Relaxed point defects in TiO2 (I4/m)

Each is one defect in a periodic cell, named by the atoms that it adds and removes. Nearby atoms may have rearranged, and its site needn't be the most stable one. Unless it was free, the lattice is the bulk crystal's, which may come from another functional.

One interstitial O atom (O41Ti20, charge -2), loosely relaxed in r2SCAN:
61
Lattice="0 10.1945 0 -10.1945 0 0 -5.0972 5.0972 7.3985" pbc="T T T"
O -8.569 2.144 0.012
O -8.524 4.693 0.008
O -5.518 8.525 0.013
Ti -3.627 8.486 0.075
O -3.462 7.079 1.342
O -3.401 9.863 1.28
Ti -8.725 3.333 1.445
Ti -3.314 1.449 1.474
O -6.673 3.008 1.472
O -10.609 3.472 1.485
O -2.95 3.548 1.454
O -9.749 6.749 1.466
O -7.229 6.732 1.466
Ti -1.439 6.964 1.508
Ti -6.886 8.78 1.492
O -6.721 10.649 1.487
Ti -4.455 6.786 2.95
O -8.577 2.14 2.953
Ti -11.979 3.669 2.954
O -8.509 4.692 2.951
O -5.162 5.313 2.952
O -11.937 5.572 2.953
Ti -8.426 6.542 2.952
O -11.61 8.078 2.954
O -5.611 8.354 2.951
O -8.121 8.661 2.951
O -2.102 11.826 2.954
O -4.645 11.868 2.952
Ti -6.526 12.044 2.953
O -13.144 3.548 4.449
O -10.606 3.472 4.416
O -9.749 6.746 4.44
O -7.229 6.731 4.438
Ti -11.635 6.959 4.398
Ti -6.892 8.778 4.411
O -6.718 10.648 4.42
Ti -3.316 11.645 4.432
O -6.67 13.204 4.431
Ti -8.725 3.333 4.455
O -3.463 7.085 4.558
O -3.404 9.864 4.623
Ti -13.829 8.488 5.829
O -8.527 4.693 5.893
Ti -8.414 6.571 5.925
O -11.776 8.116 5.907
O -5.52 8.521 5.889
O -8.075 8.644 5.906
O -12.283 11.836 5.934
O -4.659 11.948 5.922
Ti -6.55 11.984 5.93
O -8.566 12.337 5.892
Ti -11.946 13.864 5.923
O -11.791 5.539 5.955
O -7.186 6.741 7.37
O -9.756 6.848 7.382
Ti -11.645 6.89 7.369
Ti -6.85 8.769 7.382
O -6.692 10.64 7.35
Ti -13.513 11.67 7.378
O -6.677 13.216 7.396
O -13.171 13.739 7.395

One interstitial O atom (O41Ti20, charge -1, atomic moments summing to 0.8 μB), loosely relaxed in r2SCAN:
61
Lattice="0 10.1945 0 -10.1945 0 0 -5.0972 5.0972 7.3985" pbc="T T T"
O -8.57 2.145 0.001
O -8.529 4.688 0
O -1.599 8.107 0.017
O -5.52 8.534 0.015
Ti -3.63 8.526 0.058
O -3.4 9.86 1.286
Ti -8.722 3.313 1.448
O -3.512 7.07 1.396
Ti -3.316 1.455 1.473
O -6.671 3.007 1.469
O -10.609 3.464 1.479
O -2.956 3.55 1.458
O -9.732 6.749 1.472
O -7.198 6.716 1.465
Ti -1.404 6.947 1.512
Ti -6.907 8.795 1.471
O -6.723 10.651 1.484
O -8.575 2.13 2.953
Ti -11.965 3.658 2.952
O -8.503 4.682 2.95
O -5.254 5.271 2.956
O -11.906 5.558 2.953
Ti -8.393 6.529 2.952
Ti -4.442 6.923 2.953
O -11.619 8.062 2.953
O -5.584 8.381 2.952
O -8.101 8.645 2.953
O -2.108 11.824 2.953
O -4.646 11.871 2.952
Ti -6.527 12.036 2.955
O -13.148 3.549 4.443
O -10.607 3.464 4.422
O -9.733 6.747 4.434
O -7.197 6.715 4.439
Ti -11.6 6.942 4.392
Ti -6.911 8.794 4.434
O -6.722 10.651 4.424
Ti -3.317 11.649 4.431
O -6.668 13.204 4.434
Ti -8.724 3.316 4.454
O -3.512 7.073 4.506
O -3.4 9.86 4.616
Ti -13.827 8.529 5.848
O -8.531 4.688 5.9
O -11.803 5.539 5.941
Ti -8.402 6.575 5.929
O -11.794 8.104 5.889
O -5.52 8.533 5.886
O -8.078 8.64 5.906
O -12.283 11.839 5.933
O -4.661 11.942 5.931
Ti -6.555 11.988 5.94
O -8.567 12.339 5.902
Ti -11.939 13.865 5.909
O -7.186 6.742 7.371
O -9.756 6.843 7.373
Ti -11.648 6.892 7.361
Ti -6.843 8.769 7.393
O -6.704 10.639 7.364
Ti -13.501 11.675 7.371
O -13.174 13.735 7.396

One interstitial Ti atom (O40Ti21, charge +4), loosely relaxed in r2SCAN:
61
Lattice="0 10.1945 0 -10.1945 0 0 -5.0972 5.0972 7.3985" pbc="T T T"
O -4.724 1.629 0.014
Ti -6.615 1.718 0.005
O -1.636 5.56 0.014
O -1.715 8.083 0.041
O -2.234 1.732 0.121
O -10.64 3.417 1.434
Ti -8.657 3.371 1.448
O -7.209 6.674 1.449
Ti -1.361 6.96 1.447
Ti -6.866 8.693 1.44
Ti -3.487 1.293 1.473
O -6.735 2.973 1.47
O -9.742 6.756 1.478
O -3.486 9.648 1.469
O -6.801 10.605 1.471
O -3.079 3.873 1.655
O -3.565 6.798 1.712
Ti -3.501 5.287 2.754
O -8.632 2.126 2.943
O -8.542 4.674 2.945
O -11.84 8.092 2.948
O -5.542 8.511 2.945
O -8.078 8.566 2.948
O -2.187 11.769 2.911
Ti -6.659 11.893 2.949
O -4.729 11.86 2.927
Ti -11.686 3.291 2.977
O -11.887 5.5 3.01
Ti -8.404 6.575 2.958
Ti -3.658 8.476 3.045
O -3.023 3.624 4.305
Ti -8.644 3.353 4.383
O -9.751 6.778 4.436
O -3.545 7.079 4.374
Ti -6.883 8.715 4.397
O -3.51 9.74 4.428
O -6.791 10.615 4.448
O -6.723 13.17 4.421
O -10.623 3.388 4.481
O -7.216 6.689 4.47
Ti -11.586 6.98 4.485
Ti -3.48 11.705 4.458
O -12.39 11.839 5.829
O -8.562 4.687 5.929
O -11.872 5.554 5.89
Ti -8.432 6.679 5.935
O -11.847 8.103 5.922
O -5.571 8.535 5.942
O -8.106 8.616 5.92
Ti -6.642 11.923 5.914
O -4.72 11.888 5.904
O -8.617 12.313 5.898
Ti -12.039 13.889 5.885
Ti -13.867 8.387 5.961
Ti -8.795 13.605 7.235
O -13.664 9.752 7.349
O -13.73 7.199 7.394
Ti -6.851 8.786 7.361
Ti -13.501 11.669 7.364
O -10.664 13.635 7.37
O -13.199 13.686 7.374

One interstitial Ti atom (O40Ti21, charge +3, atomic moments summing to 0.9 μB), loosely relaxed in r2SCAN:
61
Lattice="0 10.1945 0 -10.1945 0 0 -5.0972 5.0972 7.3985" pbc="T T T"
O -4.714 1.66 0.016
O -1.656 5.538 0.007
O -1.705 8.064 0.046
O -2.204 1.689 0.091
O -10.622 3.405 1.431
Ti -8.648 3.38 1.444
Ti -6.862 8.706 1.447
Ti -3.451 1.367 1.479
O -6.72 2.984 1.477
O -7.217 6.684 1.457
O -9.757 6.754 1.478
Ti -1.404 6.909 1.477
O -3.479 9.703 1.474
O -6.798 10.613 1.471
O -3.049 3.742 1.616
O -3.581 6.934 1.675
Ti -3.619 5.254 2.703
O -8.621 2.135 2.947
O -2.162 11.781 2.934
O -4.724 11.871 2.944
Ti -11.688 3.344 2.973
O -8.539 4.685 2.951
O -11.883 5.496 2.981
Ti -8.427 6.592 2.96
O -11.82 8.086 2.954
Ti -3.647 8.443 2.987
O -5.544 8.531 2.955
O -8.083 8.576 2.952
Ti -6.648 11.894 2.959
O -3.015 3.636 4.306
Ti -8.645 3.355 4.392
O -9.763 6.767 4.441
O -3.556 7.089 4.366
Ti -6.877 8.716 4.405
O -3.493 9.742 4.433
O -6.719 13.174 4.429
O -10.617 3.402 4.488
O -7.224 6.693 4.464
Ti -11.62 6.921 4.455
O -6.797 10.617 4.452
Ti -3.45 11.652 4.451
O -12.388 11.838 5.843
O -8.56 4.678 5.949
O -11.868 5.541 5.911
Ti -8.443 6.661 5.931
O -11.85 8.077 5.904
Ti -13.871 8.398 5.932
O -5.564 8.53 5.937
O -8.107 8.602 5.926
Ti -6.631 11.936 5.933
O -4.715 11.882 5.904
O -8.616 12.318 5.906
Ti -12.051 13.878 5.876
O -13.656 9.762 7.348
Ti -8.786 13.591 7.276
Ti -11.71 6.834 7.396
O -13.717 7.213 7.395
Ti -6.87 8.76 7.383
Ti -13.523 11.686 7.376
O -10.659 13.626 7.385
O -13.204 13.69 7.379

O in place of one Ti atom (O41Ti19, charge -2), loosely relaxed in r2SCAN:
60
Lattice="0 10.1945 0 -10.1945 0 0 -5.0972 5.0972 7.3985" pbc="T T T"
O -8.714 2.151 0.015
Ti -1.762 3.634 0.008
O -1.691 5.51 0.004
Ti -8.412 6.555 0.001
Ti -3.384 1.503 1.509
Ti -8.627 3.299 1.459
O -10.657 3.421 1.473
O -3.001 3.51 1.469
O -7.219 6.646 1.463
O -9.771 6.76 1.457
Ti -1.479 6.897 1.473
O -3.506 7.231 1.484
Ti -6.856 8.811 1.469
O -3.492 9.795 1.469
O -6.777 10.567 1.668
O -6.797 3.235 1.786
Ti -11.929 3.602 2.93
O -11.854 5.497 2.902
Ti -8.424 6.536 2.921
O -11.778 8.063 2.942
O -2.155 11.758 2.901
Ti -6.615 12.012 2.858
O -8.651 2.074 2.983
O -8.649 4.679 3.02
O -5.494 8.486 2.971
Ti -3.607 8.455 2.982
O -8.071 8.565 2.967
O -4.692 11.877 2.956
O -10.648 3.325 4.419
Ti -8.757 3.301 4.429
O -13.204 3.436 4.394
Ti -11.647 6.736 4.446
O -7.19 6.651 4.408
O -9.749 6.757 4.404
Ti -6.85 8.758 4.412
O -3.407 9.771 4.431
Ti -3.392 11.657 4.448
O -3.431 7.235 4.467
O -6.765 10.609 4.487
O -6.753 13.174 4.491
O -11.913 5.395 5.647
Ti -8.401 6.562 5.833
O -8.57 4.662 5.923
O -11.564 8.077 5.929
O -5.508 8.516 5.914
O -8.042 8.591 5.879
O -12.339 11.755 5.904
O -4.693 11.847 5.914
Ti -6.6 11.948 5.891
Ti -11.992 13.817 5.898
Ti -13.837 8.359 6.001
O -8.641 12.293 5.953
O -11.178 7.364 7.149
O -9.786 6.966 7.21
O -7.304 6.678 7.393
O -13.621 9.763 7.385
O -6.708 13.179 7.39
Ti -8.755 13.533 7.393
O -10.641 13.644 7.386
O -13.183 13.685 7.395

O in place of one Ti atom (O41Ti19, charge -4), loosely relaxed in r2SCAN:
60
Lattice="0 10.1945 0 -10.1945 0 0 -5.0972 5.0972 7.3985" pbc="T T T"
O -4.539 1.583 0.01
O -2.03 1.569 0.03
Ti -1.608 3.565 0.017
O -8.484 4.663 0.01
O -1.686 5.466 0.015
Ti -8.437 6.565 0.018
O -1.62 8.032 0.009
Ti -3.63 8.385 0.015
O -5.527 8.523 0.019
O -8.087 8.573 0.023
O -8.892 2.156 0.052
Ti -3.42 1.489 1.446
Ti -8.637 3.244 1.447
O -10.637 3.487 1.548
O -2.973 3.469 1.487
O -7.23 6.639 1.502
O -9.781 6.733 1.487
Ti -1.467 6.818 1.508
O -3.545 7.178 1.474
Ti -6.866 8.762 1.503
O -3.433 9.743 1.5
O -6.762 3.123 1.653
O -6.778 10.526 1.686
Ti -6.582 11.994 2.83
O -11.816 8.065 2.885
O -8.624 2.06 2.988
Ti -11.986 3.625 2.971
O -8.601 4.662 3.046
O -11.855 5.526 2.99
Ti -8.382 6.521 3.017
O -5.521 8.417 2.967
Ti -3.632 8.436 2.97
O -8.082 8.553 3.002
O -2.106 11.769 2.997
O -4.668 11.903 2.957
O -10.63 3.316 4.443
Ti -8.747 3.297 4.438
O -13.219 3.464 4.435
O -7.173 6.641 4.439
O -3.599 9.797 4.364
Ti -3.324 11.651 4.414
O -9.744 6.814 4.472
Ti -11.619 6.905 4.549
O -3.445 7.227 4.472
Ti -6.836 8.698 4.471
O -6.762 10.568 4.495
O -6.728 13.138 4.484
O -11.717 8.799 5.374
O -11.858 5.373 5.668
O -8.526 4.633 5.922
O -8.032 8.542 5.944
O -5.479 8.538 5.918
O -12.347 11.74 5.926
Ti -6.579 11.904 5.891
Ti -11.952 13.852 5.924
Ti -8.44 6.548 6.014
Ti -13.655 8.399 5.984
O -4.697 11.85 5.963
O -8.638 12.265 5.951
O -11.783 7.708 6.332

O in place of one Ti atom (O41Ti19, charge -1, atomic moments summing to 0.9 μB), loosely relaxed in r2SCAN:
60
Lattice="0 10.1945 0 -10.1945 0 0 -5.0972 5.0972 7.3985" pbc="T T T"
Ti -1.815 3.641 0.02
O -1.706 5.513 0.002
Ti -8.409 6.561 0.006
Ti -3.666 8.429 0.001
O -8.079 8.587 0.001
Ti -8.626 3.297 1.443
Ti -1.488 6.917 1.446
O -10.661 3.416 1.458
O -3.008 3.488 1.5
O -7.219 6.641 1.466
O -9.773 6.76 1.454
O -3.503 7.228 1.49
Ti -6.845 8.814 1.47
O -3.493 9.785 1.474
Ti -3.318 1.47 1.587
O -6.745 10.582 1.633
O -6.771 3.204 1.726
Ti -6.593 12.008 2.848
Ti -11.886 3.556 2.931
O -11.844 5.483 2.911
Ti -8.444 6.539 2.893
O -11.788 8.053 2.945
O -2.105 11.73 2.934
O -8.625 2.088 2.965
O -8.636 4.68 3.005
O -5.495 8.486 2.985
Ti -3.605 8.453 2.993
O -8.072 8.57 2.957
O -4.669 11.872 2.966
O -10.634 3.332 4.42
Ti -8.735 3.312 4.417
O -13.18 3.428 4.397
O -7.193 6.648 4.405
Ti -11.673 6.657 4.38
O -9.765 6.751 4.399
Ti -6.874 8.773 4.404
O -3.414 9.768 4.442
O -3.396 7.235 4.501
O -6.764 10.615 4.475
Ti -3.412 11.664 4.498
O -6.742 13.187 4.48
O -11.891 5.413 5.698
Ti -8.386 6.558 5.779
O -8.597 4.681 5.931
O -5.554 8.511 5.921
O -8.073 8.597 5.872
O -12.332 11.752 5.913
O -4.698 11.851 5.923
Ti -6.619 11.957 5.878
O -8.626 12.304 5.941
Ti -11.99 13.815 5.905
O -11.473 8.102 6.012
Ti -13.92 8.389 5.995
O -11.183 7.36 7.108
O -9.881 7.029 7.224
O -7.369 6.691 7.388
O -13.804 7.257 7.395
O -13.627 9.763 7.377
O -6.707 13.193 7.387
O -10.636 13.626 7.388

O in place of one Ti atom (O41Ti19, charge -3, atomic moments summing to 0.9 μB), loosely relaxed in r2SCAN:
60
Lattice="0 10.1945 0 -10.1945 0 0 -5.0972 5.0972 7.3985" pbc="T T T"
O -4.586 1.576 0.009
O -2.069 1.561 0.042
O -8.555 4.66 0.001
O -1.713 5.467 0.015
Ti -8.431 6.564 0.017
O -1.631 8.023 0.019
Ti -3.637 8.362 0.016
O -5.533 8.534 0.021
O -8.093 8.586 0.029
Ti -1.781 3.583 0.09
Ti -3.467 1.458 1.44
Ti -8.597 3.262 1.441
O -10.653 3.444 1.513
O -3.019 3.472 1.513
O -7.226 6.633 1.494
O -9.786 6.721 1.49
Ti -1.462 6.8 1.512
O -3.559 7.173 1.502
Ti -6.847 8.747 1.494
O -3.446 9.732 1.52
O -6.753 3.089 1.63
O -6.789 10.511 1.684
Ti -6.578 11.962 2.838
O -11.826 8.048 2.89
O -8.623 2.061 2.973
Ti -11.919 3.584 2.986
O -8.577 4.633 3.011
O -11.854 5.51 3.008
Ti -8.379 6.494 3.007
Ti -3.633 8.42 2.977
O -8.119 8.542 2.989
O -5.527 8.451 3.014
O -4.669 11.848 2.99
O -2.11 11.776 2.998
Ti -8.728 3.277 4.44
O -13.192 3.47 4.45
O -7.197 6.643 4.449
Ti -6.946 8.715 4.445
Ti -3.293 11.642 4.438
O -10.631 3.367 4.455
O -9.734 6.687 4.458
Ti -11.594 6.876 4.513
O -3.415 7.252 4.518
O -3.459 9.757 4.457
O -6.794 10.571 4.5
O -6.734 13.131 4.48
O -11.067 8.818 5.181
O -11.873 5.469 5.752
O -8.514 4.608 5.936
O -8.108 8.534 5.947
O -5.59 8.515 5.928
O -12.332 11.751 5.95
Ti -6.57 11.91 5.905
O -8.649 12.257 5.947
Ti -11.984 13.91 5.938
Ti -8.45 6.51 6.023
Ti -13.977 8.394 6.001
O -4.698 11.842 5.954
O -11.693 8.153 6.139
O -13.88 7.24 7.394

Ti in place of one O atom (O39Ti21, charge +2), loosely relaxed in r2SCAN:
60
Lattice="0 10.1945 0 -10.1945 0 0 -5.0972 5.0972 7.3985" pbc="T T T"
O -2.161 1.594 0.001
O -8.599 2.194 0.002
Ti -1.827 3.682 0.001
Ti -8.425 6.668 0.005
O -6.199 2.885 1.27
O -3.31 3.471 1.403
O -10.682 3.47 1.471
Ti -8.872 3.496 1.49
O -9.763 6.747 1.476
O -7.186 6.687 1.479
Ti -1.475 6.882 1.487
O -3.502 7.174 1.518
Ti -6.805 8.656 1.541
O -3.479 9.707 1.462
O -6.735 10.583 1.495
Ti -3.221 1.344 1.557
O -8.462 2.193 2.809
Ti -12.047 3.68 2.91
O -8.504 4.686 2.947
Ti -8.441 6.606 2.937
O -8.109 8.579 2.931
O -2.061 11.838 2.945
Ti -6.467 11.98 2.943
O -11.857 5.561 2.989
O -11.762 8.085 2.978
Ti -3.637 8.382 2.993
O -5.523 8.517 3.036
O -4.607 11.77 2.978
Ti -8.74 3.275 4.405
O -10.622 3.422 4.363
O -9.708 6.672 4.419
Ti -11.567 6.894 4.449
O -3.418 9.785 4.441
O -6.755 10.656 4.401
O -6.666 13.179 4.414
O -13.206 3.479 4.457
O -7.166 6.745 4.455
Ti -6.97 8.779 4.5
Ti -3.331 11.715 4.472
O -3.361 7.296 4.586
O -8.572 4.606 5.918
O -11.841 5.491 5.895
Ti -8.313 6.435 5.856
Ti -13.968 8.605 5.903
O -5.585 8.583 5.917
O -12.283 11.779 5.924
O -4.66 11.849 5.923
Ti -6.564 11.984 5.904
O -8.599 12.268 5.869
Ti -11.914 13.767 5.88
O -8.409 8.58 5.99
O -11.303 7.985 6.12
Ti -11.992 6.639 7.395
Ti -9.849 8.591 7.397
O -13.586 9.802 7.397
O -6.828 10.643 7.395
O -6.709 13.17 7.393
Ti -8.749 13.46 7.398
O -10.609 13.56 7.391
O -13.135 13.689 7.397

Ti in place of one O atom (O39Ti21, charge +4), loosely relaxed in r2SCAN:
60
Lattice="0 10.1945 0 -10.1945 0 0 -5.0972 5.0972 7.3985" pbc="T T T"
O -2.137 1.592 0
O -8.648 2.196 0
Ti -4.849 3.474 0.015
Ti -8.481 6.624 0.002
O -6.249 2.888 1.275
O -3.311 3.49 1.302
Ti -6.813 8.628 1.447
O -10.76 3.46 1.474
Ti -8.93 3.469 1.494
O -7.206 6.692 1.459
O -9.768 6.769 1.481
Ti -1.482 6.846 1.486
O -3.486 7.193 1.522
O -3.446 9.729 1.476
O -6.746 10.584 1.501
Ti -3.199 1.37 1.552
O -8.467 2.204 2.811
O -8.54 4.695 2.924
Ti -8.449 6.6 2.934
O -8.071 8.602 2.928
Ti -6.461 11.972 2.914
O -11.835 5.547 2.991
O -11.766 8.08 2.987
Ti -3.516 8.393 2.988
O -5.503 8.532 2.989
O -4.606 11.797 2.966
O -2.07 11.865 2.963
Ti -11.904 3.669 3.105
Ti -6.809 8.769 4.284
Ti -8.61 3.299 4.408
O -10.602 3.435 4.404
O -9.703 6.698 4.426
O -7.167 6.766 4.435
O -6.739 10.643 4.408
O -6.671 13.177 4.409
O -13.169 3.505 4.465
Ti -11.557 6.872 4.475
O -3.456 9.797 4.468
Ti -3.352 11.707 4.466
O -3.363 7.31 4.59
Ti -8.292 6.471 5.848
O -8.548 4.633 5.919
O -11.857 5.481 5.89
Ti -14.032 8.58 5.9
O -5.667 8.555 5.921
O -12.304 11.787 5.934
Ti -6.577 11.941 5.907
O -4.672 11.873 5.917
O -8.585 12.294 5.873
Ti -11.909 13.724 5.946
O -11.326 7.965 6.132
O -8.412 8.58 6.103
Ti -12.047 6.601 7.388
Ti -6.976 8.751 7.396
O -13.658 9.785 7.395
O -6.789 10.615 7.397
O -6.715 13.148 7.398
Ti -8.687 13.499 7.397
O -10.598 13.579 7.396
O -13.152 13.7 7.397

Ti in place of one O atom (O39Ti21, charge +6), loosely relaxed in r2SCAN:
60
Lattice="0 10.1945 0 -10.1945 0 0 -5.0972 5.0972 7.3985" pbc="T T T"
Ti -7.012 1.5 -0.001
Ti -4.968 3.752 0.014
O -1.785 5.501 0.002
Ti -8.478 6.625 0.004
O -1.599 8.042 0.001
O -8.053 8.601 0.004
O -6.133 2.863 1.22
O -3.517 3.406 1.215
O -7.194 6.677 1.447
Ti -6.796 8.62 1.432
O -10.852 3.45 1.458
Ti -9.004 3.485 1.492
O -9.774 6.752 1.467
Ti -1.498 6.856 1.479
O -3.476 7.209 1.527
O -3.415 9.733 1.494
O -6.737 10.59 1.487
Ti -3.125 1.356 1.651
O -8.417 2.239 2.763
O -8.583 4.7 2.905
Ti -8.473 6.615 2.886
O -8.054 8.589 2.921
Ti -6.439 11.942 2.925
O -11.815 5.537 3.018
O -11.744 8.065 2.991
Ti -3.467 8.411 3.002
O -5.476 8.532 2.964
O -12.207 11.846 2.997
O -4.577 11.793 2.96
Ti -11.816 3.652 3.174
Ti -6.759 8.773 4.231
Ti -8.556 3.321 4.393
O -9.675 6.679 4.417
O -7.118 6.747 4.399
O -6.717 10.645 4.386
O -6.645 13.17 4.406
O -10.561 3.431 4.453
O -13.143 3.49 4.465
Ti -11.548 6.808 4.451
O -3.494 9.807 4.482
Ti -3.384 11.729 4.516
O -3.298 7.348 4.646
Ti -8.236 6.469 5.743
O -8.52 4.645 5.905
O -11.863 5.48 5.909
O -5.755 8.545 5.936
Ti -14.104 8.607 5.899
O -12.301 11.772 5.946
Ti -6.599 11.942 5.907
O -4.679 11.859 5.932
O -8.568 12.309 5.869
Ti -11.909 13.723 5.975
O -8.564 8.541 6.147
O -11.144 7.883 6.214
O -7.351 6.697 7.396
O -13.765 7.317 7.393
Ti -7.044 8.754 7.38
O -13.661 9.77 7.393
Ti -8.67 13.518 7.393
O -10.581 13.585 7.397

Ti in place of one O atom (O39Ti21, charge -2), loosely relaxed in r2SCAN:
60
Lattice="0 10.1945 0 -10.1945 0 0 -5.0972 5.0972 7.3985" pbc="T T T"
O -2.112 1.571 0.003
O -8.561 2.167 0.002
Ti -4.756 3.351 0.002
Ti -1.781 3.594 0.002
O -8.408 4.723 0.008
O -1.75 5.53 0.002
O -1.619 8.058 0.004
O -8.057 8.583 0
O -6.369 2.982 1.363
O -3.331 3.535 1.405
Ti -3.312 1.393 1.505
O -10.585 3.506 1.483
Ti -8.731 3.471 1.457
O -9.772 6.729 1.468
O -7.184 6.693 1.492
Ti -1.484 6.82 1.468
O -3.526 7.162 1.51
O -3.492 9.716 1.452
O -6.714 10.582 1.522
Ti -6.795 8.675 1.552
Ti -12.038 3.61 2.799
O -8.492 2.158 2.87
O -8.116 8.588 2.945
O -2.078 11.822 2.937
Ti -6.54 12.028 2.943
O -8.481 4.685 2.975
O -11.875 5.549 2.976
Ti -8.41 6.648 2.958
O -11.765 8.094 2.951
Ti -3.627 8.43 2.977
O -5.52 8.496 3.012
O -4.637 11.808 2.996
O -10.612 3.402 4.39
Ti -8.728 3.353 4.407
O -9.738 6.704 4.422
Ti -11.616 6.886 4.407
O -3.373 9.788 4.424
O -6.764 10.64 4.423
Ti -3.339 11.758 4.424
O -13.214 3.483 4.456
O -7.173 6.72 4.463
O -3.391 7.264 4.534
O -6.669 13.2 4.459
Ti -6.929 8.713 4.587
O -11.849 5.473 5.874
Ti -8.395 6.493 5.895
Ti -13.823 8.584 5.908
O -5.481 8.591 5.94
O -12.28 11.792 5.919
O -4.68 11.835 5.941
Ti -6.587 11.909 5.884
O -8.611 12.266 5.883
Ti -11.882 13.746 5.851
O -8.599 4.626 5.951
O -11.483 8.067 6.043
O -8.423 8.628 6.001
Ti -11.877 6.626 7.377
Ti -13.546 11.791 7.392
Ti -8.72 13.443 7.396
O -10.615 13.575 7.396

Ti in place of one O atom (O39Ti21, charge +3, atomic moments summing to 0.9 μB), loosely relaxed in r2SCAN:
60
Lattice="0 10.1945 0 -10.1945 0 0 -5.0972 5.0972 7.3985" pbc="T T T"
O -2.148 1.584 0
O -8.61 2.201 0.001
Ti -4.785 3.482 0.001
Ti -1.805 3.681 0
Ti -8.442 6.67 0.006
O -6.176 2.873 1.255
O -3.283 3.48 1.381
O -10.71 3.471 1.495
Ti -8.9 3.495 1.491
O -7.191 6.692 1.474
O -9.763 6.753 1.479
Ti -1.469 6.887 1.491
O -3.501 7.179 1.517
Ti -6.8 8.653 1.514
O -3.474 9.708 1.472
O -6.747 10.583 1.498
Ti -3.198 1.342 1.555
O -8.457 2.203 2.799
O -8.519 4.684 2.941
Ti -8.435 6.585 2.935
O -8.1 8.592 2.934
Ti -6.458 11.977 2.944
Ti -12.059 3.69 2.958
O -11.855 5.559 2.993
O -11.766 8.082 2.983
Ti -3.638 8.37 2.991
O -5.533 8.521 3.028
O -4.603 11.776 2.972
O -2.063 11.845 2.959
Ti -8.735 3.267 4.406
O -10.631 3.426 4.365
O -9.702 6.68 4.42
O -7.166 6.747 4.44
O -3.431 9.787 4.448
O -6.752 10.653 4.399
O -6.669 13.173 4.41
O -13.199 3.493 4.463
Ti -11.556 6.89 4.451
Ti -6.977 8.785 4.45
Ti -3.335 11.699 4.468
O -3.358 7.306 4.594
O -8.571 4.608 5.912
O -11.848 5.488 5.894
Ti -8.295 6.436 5.854
Ti -13.993 8.606 5.9
O -5.611 8.574 5.903
O -12.291 11.788 5.924
O -4.663 11.853 5.92
Ti -6.562 11.986 5.905
O -8.6 12.272 5.874
Ti -11.902 13.757 5.898
O -8.374 8.583 6.008
O -11.28 7.97 6.131
Ti -12.018 6.621 7.395
O -13.608 9.798 7.397
O -6.804 10.639 7.398
O -6.711 13.168 7.395
Ti -8.731 13.471 7.396
O -10.605 13.571 7.394
O -13.137 13.691 7.397

Ti in place of one O atom (O39Ti21, charge +5, atomic moments summing to 0.8 μB), loosely relaxed in r2SCAN:
60
Lattice="0 10.1945 0 -10.1945 0 0 -5.0972 5.0972 7.3985" pbc="T T T"
O -2.212 1.587 0
O -8.687 2.194 0
Ti -4.912 3.636 0.007
Ti -8.463 6.618 0.002
O -6.192 2.838 1.246
O -3.366 3.447 1.287
Ti -6.806 8.628 1.442
O -10.807 3.452 1.469
Ti -8.975 3.478 1.495
O -7.197 6.682 1.455
O -9.768 6.76 1.471
Ti -1.488 6.856 1.486
O -3.479 7.207 1.523
O -3.434 9.738 1.487
O -6.76 10.58 1.493
Ti -3.13 1.37 1.638
O -8.447 2.22 2.787
O -8.565 4.698 2.913
Ti -8.463 6.603 2.899
O -8.066 8.59 2.93
Ti -6.451 11.961 2.915
O -11.825 5.55 3.003
O -11.755 8.077 2.991
Ti -3.502 8.397 2.995
O -5.493 8.541 2.982
O -12.212 11.834 2.996
O -4.585 11.794 2.964
Ti -11.89 3.684 3.13
Ti -6.794 8.781 4.264
Ti -8.597 3.302 4.401
O -10.591 3.444 4.412
O -9.682 6.692 4.429
O -7.117 6.736 4.403
O -6.726 10.646 4.397
O -6.66 13.172 4.405
O -13.165 3.493 4.464
Ti -11.548 6.865 4.479
O -3.473 9.798 4.478
Ti -3.366 11.708 4.5
O -3.345 7.323 4.61
Ti -8.229 6.471 5.763
O -8.538 4.643 5.907
O -11.861 5.48 5.903
O -5.708 8.547 5.927
Ti -14.069 8.588 5.9
O -12.296 11.778 5.938
O -4.671 11.861 5.926
Ti -6.583 11.951 5.91
O -8.578 12.306 5.872
Ti -11.902 13.727 5.951
O -8.464 8.543 6.11
O -11.28 7.926 6.155
Ti -12.11 6.606 7.395
Ti -7.012 8.759 7.394
O -13.66 9.772 7.397
O -6.824 10.612 7.397
O -6.703 13.151 7.397
Ti -8.678 13.517 7.396
O -10.59 13.587 7.396
O -13.145 13.694 7.397
